Relaxed structures from a DFT study of a Si dangling bond (backed by two O and one Si) near the interface of SiO2 on Si(001) (model 2)

They can include metastable forms and reference structures, such as a clean host or a free molecule. Learned potentials proposed many of the starting structures, and made any amorphous part.

A periodic cell (H11O168Si334, net moment 1 μB), relaxed in HSE06:
513
Lattice="12.1738 12.1738 0 -12.1738 12.1738 0 0.0833 -0.0539 29.9199" pbc="T T T"
H -0.075 8.158 0.073
H -0.075 20.333 0.073
Si -3.127 6.94 0.231
Si -3.126 19.113 0.231
Si -5.144 10.742 0.555
Si 7.031 10.743 0.553
Si 4.106 5.249 0.684
O -4.338 7.921 0.693
O 7.836 7.922 0.692
Si 4.102 17.423 0.685
Si -11.244 12.576 0.841
Si 0.931 12.576 0.838
O -3.577 5.567 0.954
O -3.577 17.741 0.956
Si -2.122 3.006 1.113
O 3.889 6.798 1.088
Si -1.03 7.745 1.113
Si -2.122 15.18 1.118
O 3.884 18.971 1.089
Si -1.029 19.919 1.113
Si 0.012 4.095 1.239
O -10.131 11.425 1.172
O 2.043 11.425 1.17
H -8.647 13.395 1.167
H 3.527 13.395 1.169
Si -7.26 13.925 1.245
Si 4.913 13.925 1.246
Si 0.012 16.269 1.241
Si -1.263 11.636 1.287
Si 10.91 11.636 1.287
O 2.986 9.097 1.907
O 2.985 21.271 1.908
Si -4.863 8.841 1.962
Si 7.311 8.842 1.961
Si -6.021 12.22 2.229
Si 6.154 12.22 2.229
Si 1.128 2.334 2.311
Si -3.441 4.587 2.257
Si 1.128 14.508 2.31
Si -3.441 16.762 2.259
Si 3.543 7.651 2.434
Si -7.433 15.929 2.381
Si 4.739 15.929 2.382
Si 3.541 19.825 2.435
Si -0.129 6.065 2.484
Si -1.183 9.646 2.486
Si -9.66 10.56 2.474
Si 2.514 10.56 2.473
Si -2.252 13.318 2.504
Si 9.922 13.32 2.501
Si -0.129 18.239 2.485
Si -1.182 21.82 2.487
Si -6.587 8.004 3.526
Si 5.588 8.005 3.525
Si -3.146 9.187 3.636
Si 9.029 9.187 3.636
Si -7.817 11.493 3.626
Si 4.356 11.493 3.626
Si -5.438 16.443 3.552
Si 6.736 16.443 3.551
Si 2.957 3.002 3.686
Si 1.792 6.674 3.714
Si -4.243 12.831 3.652
Si 7.931 12.832 3.652
Si 2.956 15.176 3.687
Si 1.791 18.848 3.716
Si -1.904 5.457 3.841
Si 0.635 10.217 3.842
Si -1.904 17.631 3.842
Si 0.635 22.391 3.843
Si -0.527 1.812 3.888
Si -0.526 13.986 3.889
Si -6.045 6.124 4.906
Si 6.129 6.124 4.906
Si -7.236 9.715 5.031
Si 4.939 9.716 5.03
Si -3.683 10.992 5.031
Si 8.492 10.992 5.03
Si -8.495 13.336 4.98
Si 3.678 13.336 4.981
Si -4.867 14.648 5.002
Si 7.307 14.649 5.002
Si 2.39 4.834 5.055
Si -2.539 7.351 5.056
Si 0.047 12.103 5.137
Si 2.389 17.008 5.056
Si -2.539 19.525 5.058
Si 0.048 24.277 5.136
Si -1.203 3.654 5.17
Si 1.222 8.425 5.178
Si -1.202 15.827 5.17
Si 1.221 20.599 5.181
Si 4.29 5.476 6.311
Si 4.289 17.651 6.311
Si -4.322 6.702 6.412
Si -0.675 7.886 6.438
Si -9.071 9.092 6.411
Si 3.103 9.092 6.409
Si -5.471 10.359 6.416
Si 6.704 10.359 6.414
Si -1.839 11.537 6.41
Si 10.336 11.537 6.41
Si -10.279 12.735 6.42
Si 1.894 12.735 6.42
Si -6.688 14.001 6.356
Si 5.486 14.002 6.356
Si -3.064 15.205 6.433
Si 9.11 15.206 6.433
Si -4.321 18.875 6.413
Si -0.675 20.059 6.441
Si 0.618 4.269 6.492
Si 0.617 16.443 6.493
Si 3.68 7.268 7.745
Si -6.08 12.185 7.743
Si 6.095 12.186 7.742
Si -7.292 15.831 7.717
Si 4.881 15.832 7.717
Si 3.68 19.442 7.748
Si 1.252 2.395 7.771
Si -3.675 4.872 7.768
Si -0.031 6.089 7.818
Si -4.898 8.527 7.773
Si 7.278 8.529 7.773
Si -1.237 9.725 7.783
Si -9.691 10.919 7.776
Si 2.482 10.918 7.775
Si -2.436 13.365 7.763
Si 9.74 13.365 7.763
Si 1.251 14.57 7.772
Si -3.674 17.045 7.768
Si -0.032 18.261 7.822
Si -1.236 21.9 7.785
Si -0.587 1.776 9.115
Si 3.069 3.035 9.114
Si 1.833 6.714 9.118
Si -6.712 7.915 9.134
Si 5.463 7.915 9.131
Si -3.067 9.116 9.124
Si 9.108 9.117 9.125
Si 0.621 10.331 9.111
Si -7.883 11.57 9.121
Si 4.292 11.571 9.118
Si -4.253 12.755 9.11
Si 7.923 12.756 9.109
Si -0.59 13.95 9.114
Si 3.068 15.211 9.114
Si -5.487 16.42 9.124
Si 6.685 16.423 9.125
Si 1.833 18.887 9.121
Si 0.622 22.505 9.113
Si -1.855 5.461 9.151
Si -1.855 17.632 9.156
Si 2.443 4.873 10.448
Si -1.227 3.6 10.453
Si -6.078 6.098 10.476
Si 6.1 6.097 10.471
Si -2.449 7.314 10.487
Si 1.226 8.534 10.5
Si -7.306 9.756 10.487
Si 4.87 9.756 10.484
Si -3.649 10.942 10.485
Si 8.528 10.945 10.486
Si 0.018 12.132 10.501
Si -8.506 13.375 10.49
Si 3.668 13.376 10.486
Si -4.885 14.56 10.461
Si 7.29 14.562 10.457
Si -1.228 15.77 10.459
Si 2.442 17.047 10.453
Si -2.447 19.489 10.487
Si 1.227 20.708 10.503
Si 0.022 24.306 10.505
Si 0.603 4.251 11.775
Si 4.274 5.48 11.806
Si -4.265 6.728 11.848
Si -0.629 7.937 11.844
Si -5.48 10.368 11.834
Si 6.696 10.368 11.831
Si -3.055 15.129 11.803
Si 9.121 15.137 11.797
Si 0.603 16.423 11.781
Si 4.27 17.656 11.814
Si -4.263 18.901 11.845
Si -0.627 20.112 11.847
Si -9.131 9.188 11.861
Si 3.044 9.187 11.856
Si -1.811 11.497 11.859
Si 10.366 11.501 11.863
Si -10.315 12.737 11.869
Si 1.856 12.739 11.86
Si -6.688 13.961 11.86
Si 5.488 13.962 11.855
Si 1.249 2.443 13.123
Si -3.672 4.819 13.078
Si -0.05 6.068 13.116
Si 3.689 7.335 13.124
Si 1.25 14.612 13.124
Si -3.671 16.993 13.077
Si -0.05 18.243 13.119
Si 3.681 19.512 13.135
Si -4.826 8.601 13.207
Si 7.352 8.601 13.204
Si 6.034 12.124 13.249
Si -2.465 13.301 13.194
Si 9.716 13.315 13.188
Si -7.268 15.83 13.161
Si 4.908 15.827 13.159
Si -1.192 9.719 13.311
Si -9.745 10.942 13.342
Si 2.426 10.946 13.329
Si -6.142 12.123 13.256
Si -1.19 21.894 13.314
Si -0.574 1.797 14.43
Si -1.901 5.42 14.446
Si 1.802 6.74 14.359
Si -0.577 13.957 14.425
Si -1.9 17.591 14.446
Si 1.793 18.918 14.373
Si 3.083 3.038 14.477
Si -6.659 7.961 14.497
Si 5.518 7.959 14.489
Si 3.089 15.203 14.476
Si -5.429 16.434 14.512
Si 6.743 16.433 14.515
Si -4.301 12.686 14.583
Si 7.878 12.698 14.567
Si -3.04 9.165 14.686
Si 9.136 9.165 14.685
Si -7.909 11.497 14.74
Si 4.26 11.499 14.726
Si 0.602 10.344 14.751
Si 0.601 22.517 14.762
Si 2.546 4.983 15.663
Si 2.554 17.151 15.654
Si -1.202 3.597 15.76
Si -5.817 6.201 15.789
Si -2.773 7.109 15.841
Si -4.772 14.609 15.836
Si 7.399 14.606 15.836
Si -1.204 15.758 15.75
Si -5.815 18.376 15.785
Si -2.774 19.282 15.842
Si -8.509 13.461 15.94
Si 3.668 13.452 15.942
Si -0.019 0.151 15.995
Si 1.159 8.345 15.955
Si -0.022 12.316 15.995
Si 1.145 20.519 15.981
Si -7.318 9.565 16.104
Si 4.848 9.569 16.082
Si -3.686 10.981 16.141
Si 8.494 10.997 16.118
O -4.304 6.653 16.405
O -4.302 18.819 16.407
Si 0.613 4.487 16.923
Si 0.624 16.634 16.898
Si 4.231 6.036 16.989
Si 4.227 18.204 16.993
Si -0.693 7.285 17.101
Si -0.705 19.43 17.124
Si -2.067 12.444 17.224
Si 10.108 12.451 17.215
Si 5.565 14.148 17.185
Si -6.612 14.161 17.175
Si -2.822 14.769 17.167
Si 9.35 14.767 17.162
Si 3.212 8.215 17.267
Si -10.38 13.104 17.325
Si 1.795 13.085 17.322
Si 3.208 20.385 17.276
Si -5.43 9.963 17.528
Si 6.742 9.986 17.487
O -0.049 17.994 17.535
O -0.057 5.852 17.562
O -6.854 15.518 18.038
O 5.315 15.511 18.034
H -10.011 11.982 18.222
H 2.162 11.958 18.214
O -6.175 13.025 18.241
O 6.007 13.028 18.266
Si 1.469 3.02 18.491
O -0.85 8.069 18.504
Si 1.467 15.176 18.478
O -3.056 3.338 18.629
O -3.045 15.536 18.626
O -0.895 20.109 18.576
Si 4.281 4.413 18.662
Si 4.272 16.576 18.661
O 3.007 8.488 18.879
O 2.999 20.662 18.887
O 2.904 3.622 18.997
Si -6.153 11.613 19.007
Si 6.02 11.597 19.004
O 2.896 15.782 18.996
O 10.023 10.141 19.076
O -2.241 10.166 19.151
Si -4.895 8.403 19.339
O -3.343 7.864 19.414
Si 7.255 8.451 19.355
Si 10.526 11.649 19.364
Si -1.672 11.659 19.385
O -5.914 7.13 19.487
Si -1.927 8.643 19.534
O 6.267 7.164 19.561
O -7.631 11.367 19.628
O 4.537 11.357 19.62
O -3.373 20.096 19.554
Si -1.917 20.814 19.576
O 0.507 2.961 19.792
O -0.106 11.699 19.848
O 0.48 15.131 19.762
O -0.087 23.898 19.838
O 4.892 4.946 20.059
O 4.88 17.111 20.059
O -5.098 11.703 20.236
O 7.074 11.653 20.239
Si 8.912 15.344 20.23
Si -3.265 15.384 20.228
Si 2.936 8.308 20.488
O 7.918 14.107 20.506
O -4.269 14.155 20.499
Si 2.95 20.482 20.496
H -5.12 9.222 20.551
O -2.521 12.243 20.635
O 9.653 12.173 20.625
Si 5.391 18.528 20.633
Si 5.375 6.357 20.668
O -9.828 12.19 20.808
O 2.335 12.188 20.793
O -1.839 2.847 20.915
O 1.437 7.897 20.928
O -1.848 15.068 20.929
O -3.913 4.457 20.973
O 4.056 7.244 21.003
O -1.198 8.652 20.963
Si -8.507 11.257 20.975
Si 3.657 11.254 20.965
Si -4.045 12.641 21.011
Si 8.135 12.588 21.009
O -3.926 16.669 20.969
O 4.085 19.427 20.991
O 1.457 20.069 20.957
O -1.165 20.875 20.992
Si -0.26 2.761 21.187
O -8.92 9.722 21.196
O 3.238 9.72 21.191
Si -11.406 12.116 21.169
Si 0.759 12.118 21.165
Si -0.265 14.949 21.171
Si 0.024 7.909 21.717
O 0.196 13.513 21.744
Si 0.042 20.097 21.74
O 0.207 1.33 21.765
O -0.463 6.378 21.825
O -0.47 18.573 21.834
O -5.845 5.972 21.905
O -5.875 18.139 21.945
O -7.617 11.693 22.24
O 4.543 11.695 22.232
O 0.099 3.859 22.295
O 0.634 11.008 22.302
O 0.128 16.05 22.266
Si -4.825 16.947 22.302
Si 7.352 16.939 22.291
O 0.632 23.165 22.291
H -4.229 12.508 22.457
H 7.956 12.454 22.455
O -5.567 15.571 22.749
O 6.586 15.577 22.739
Si -0.176 5.288 22.965
Si -0.169 17.466 22.956
O 0.126 8.645 23.163
O 0.144 20.82 23.194
O -3.923 5.202 23.57
Si 0.051 10.215 23.561
O -3.919 17.385 23.576
Si 0.054 22.395 23.567
O 1.141 5.774 23.738
O -7.189 13.733 23.74
O 4.981 13.729 23.739
O 1.143 17.953 23.737
O -1.461 10.739 23.81
O 10.713 10.742 23.808
Si -7.562 12.171 23.775
Si 4.605 12.167 23.768
O -1.369 5.303 24.035
O -1.362 17.455 24.026
Si -6.057 14.81 24.092
Si 6.111 14.81 24.085
O -9.01 11.92 24.445
O 3.159 11.912 24.441
Si -2.759 4.789 24.624
O -6.449 11.386 24.626
O 5.723 11.381 24.613
Si -2.754 16.958 24.624
O -2.625 3.179 24.758
O -3.963 10.621 24.793
O 8.211 10.625 24.794
O 7.331 14.04 24.835
O -2.632 15.347 24.754
O 0.976 10.493 24.864
O -4.847 14.035 24.853
O 0.973 22.696 24.869
O 3.224 5.223 25.034
O 5.598 6.35 24.966
O -5.852 8.869 24.972
O 6.325 8.869 24.972
Si -2.448 11.09 25.041
Si 9.726 11.094 25.039
O 3.226 17.398 25.031
O 5.602 18.52 24.964
O -6.706 15.915 25.06
O 5.466 15.911 25.061
Si 1.641 5.402 25.21
O -2.521 12.705 25.235
O 9.653 12.71 25.23
Si 1.643 17.576 25.209
Si -5.445 10.38 25.364
Si 6.727 10.382 25.36
Si 4.735 5.092 25.5
Si -9.786 10.992 25.505
Si 2.387 10.98 25.501
Si -3.343 14.084 25.46
Si 8.831 14.088 25.454
Si 4.736 17.264 25.498
O 0.968 3.979 25.639
O 0.972 16.153 25.637
Si -6.142 7.592 25.896
Si 6.037 7.592 25.897
O -8.878 9.716 25.904
O 3.303 9.712 25.905
O -3.002 5.468 26.077
O -2.989 17.636 26.079
O 1.265 6.62 26.212
O -1.864 10.185 26.243
O 10.312 10.192 26.243
O 1.267 18.792 26.213
O -9.271 14.626 26.571
O 2.902 14.622 26.576
O -4.814 19.406 26.747
Si 1.373 2.912 26.793
O -4.823 7.236 26.755
Si 1.373 15.085 26.793
O 0.443 1.562 26.855
O -7.345 7.898 26.927
O 4.84 7.9 26.935
O -10.032 11.769 26.896
O 2.134 11.761 26.888
O 0.443 13.736 26.853
O -5.512 10.538 26.992
O 6.655 10.543 26.987
O -3.397 14.386 27.042
O 8.765 14.384 27.038
O 4.735 5.139 27.115
O 4.734 17.313 27.113
H -8.559 14.809 27.189
H 3.616 14.811 27.19
Si -3.915 6.017 27.294
Si -8.456 8.994 27.297
Si 3.723 8.992 27.3
Si -3.909 18.188 27.291
O -0.158 8.506 27.515
O -0.161 20.679 27.512
Si 1.083 7.43 27.602
Si -1.048 9.877 27.59
Si 1.081 19.604 27.602
Si -1.047 22.052 27.588
Si -11.275 12.407 27.695
Si 0.897 12.405 27.691
O -4.876 16.972 27.772
O 7.296 16.973 27.777
O 2.419 8.29 27.941
O -0.171 11.209 27.871
O 2.415 20.467 27.942
O -0.164 23.381 27.872
O -6.755 15.077 28.1
O 5.417 15.078 28.102
O 1.156 3.695 28.172
O 1.152 15.87 28.17
Si -6.41 16.667 28.16
Si 5.761 16.668 28.162
O -7.753 10.033 28.333
O 4.419 10.035 28.336
O -6.686 12.452 28.293
O 5.484 12.454 28.293
Si -6.345 10.856 28.372
Si 5.827 10.859 28.371
O -3.045 6.58 28.543
O -2.886 12.327 28.534
O 9.29 12.329 28.532
O -3.044 18.751 28.544
Si -3.304 13.889 28.559
Si 8.867 13.889 28.556
O 0.909 6.28 28.746
O 0.907 18.454 28.746
O -2.169 9.789 28.779
O -2.168 21.965 28.778
Si -6.323 13.834 29.059
Si 5.849 13.834 29.061
O -10.906 12.906 29.192
O 1.269 12.903 29.189
Si 1.3 4.795 29.322
O -4.731 13.977 29.303
O 7.442 13.975 29.304
Si 1.298 16.968 29.321
O -2.323 2.652 29.426
O -2.32 14.824 29.432
Si -2.779 11.089 29.61
Si 9.396 11.091 29.608
O -6.7 17.289 29.612
O 5.47 17.291 29.613
O 2.861 4.741 29.798
O 2.859 16.913 29.797
